Relaxed surfaces of Ni3GeSi5 (P3m1)

Miller indices refer to the conventional cell with roughly a = 3.8 Å, c = 9.5 Å. A slab's termination, or an adsorbate's site, needn't be the most stable one. Unless it was free, the lattice is the bulk crystal's, which may come from another functional.

A (0001) slab (1 Ge, 3 Ni and 5 Si atoms), relaxed in RPBE with the first 5 atoms held:
9
Lattice="3.9059 0 0 -1.953 3.3826 0 0 0 21.9686" pbc="T T F"
Ge 0 0 5.731
Ni 1.953 1.128 6.698
Si 0 2.255 7.37
Si 1.953 1.128 8.978
Ni 0 2.255 9.786
Si 0 0 10.546
Si 0 2.255 12.172
Ni 0 0 12.879
Si 1.953 1.128 13.587

A (0001) slab with CO added as an adsorbate (1 C, 3 Ge, 9 Ni, 1 O and 15 Si atoms), relaxed in RPBE with the first 15 atoms held:
29
Lattice="0 6.7653 0 -5.8589 3.3826 0 0 0 21.9686" pbc="T T F"
Si -1.953 1.128 5.87
Si -3.906 4.51 5.87
Si 0 4.51 5.87
Ni 0 0 6.578
Ni -1.953 3.383 6.578
Ni -3.906 6.765 6.578
Si -3.906 2.255 7.291
Si 0 2.255 7.291
Si -1.953 5.638 7.291
Si 0 0 8.906
Si -1.953 3.383 8.906
Si -3.906 6.765 8.906
Ni -3.906 2.255 9.682
Ni 0 2.255 9.682
Ni -1.953 5.638 9.682
Si -3.906 4.51 10.443
Si 0 4.51 10.443
Si -1.953 1.128 10.608
Si -3.87 2.235 12.077
Si -0.036 2.235 12.077
Si -1.953 5.679 12.077
Ni -3.906 4.511 12.693
Ni 0 4.51 12.693
Ni -1.953 1.127 13.041
Ge -5.677 3.278 13.808
Ge -1.953 3.593 13.808
Ge -4.088 6.66 13.809
C -1.954 7.892 14.87
O -1.954 7.892 16.04

A (0001) slab with CO added as an adsorbate (1 C, 3 Ge, 9 Ni, 1 O and 15 Si atoms), relaxed in RPBE with the first 15 atoms held:
29
Lattice="0 6.7653 0 -5.8589 3.3826 0 0 0 21.9686" pbc="T T F"
Ge 0 0 5.731
Ge -1.953 3.383 5.731
Ge -3.906 6.765 5.731
Ni -1.953 1.128 6.698
Ni -3.906 4.51 6.698
Ni 0 4.51 6.698
Si -3.906 2.255 7.37
Si 0 2.255 7.37
Si -1.953 5.638 7.37
Si -1.953 1.128 8.978
Si -3.906 4.51 8.978
Si 0 4.51 8.978
Ni -3.906 2.255 9.786
Ni 0 2.255 9.786
Ni -1.953 5.638 9.786
Si -5.857 3.384 10.566
Si -1.955 3.384 10.566
Si -3.906 6.763 10.566
Si -0.041 2.278 12.185
Si -1.915 5.661 12.185
Si -3.908 8.975 12.185
Ni -5.841 3.394 12.88
Ni -1.975 3.394 12.879
Ni -3.908 6.743 12.879
Si -3.908 4.511 13.574
Si -1.955 1.128 13.656
Si -0.002 4.511 13.656
C -3.911 4.506 15.431
O -3.912 4.501 16.59
